Relaxed surfaces of BaKr2F6 (C2/m)

Miller indices refer to the conventional cell with roughly a = 7.5 Å, b = 4.3 Å, c = 12.5 Å, beta = 106.8°. A slab's termination, or an adsorbate's site, needn't be the most stable one. Unless it was free, the lattice is the bulk crystal's, which may come from another functional.

A (001) slab (1 Ba, 6 F and 2 Kr atoms), relaxed in r2SCAN with the first 3 atoms held:
9
Lattice="4.2609 0 0 2.1305 3.7108 0 0 0 25.7935" pbc="T T F"
F 4.261 2.458 11.723
Kr 4.261 0.827 12.72
F 2.13 2.942 13.741
F 2.13 1.412 7.95
Ba 4.261 2.651 8.841
F 4.261 0.183 9.776
F 4.261 1.341 15.869
Kr 2.13 3.443 16.886
F 2.13 1.841 17.903

A (001) slab (1 Ba, 6 F and 2 Kr atoms), relaxed in r2SCAN:
9
Lattice="4.2609 0 0 2.1305 3.7108 0 0 0 25.6272" pbc="T T F"
F 2.13 2.402 7.915
Kr 2.13 0.804 8.925
F 4.261 2.874 9.911
F 2.13 1.422 11.884
Ba 4.261 2.662 12.814
F 4.261 0.191 13.743
F 4.261 2.45 15.716
Kr 4.261 0.808 16.702
F 2.13 2.921 17.712
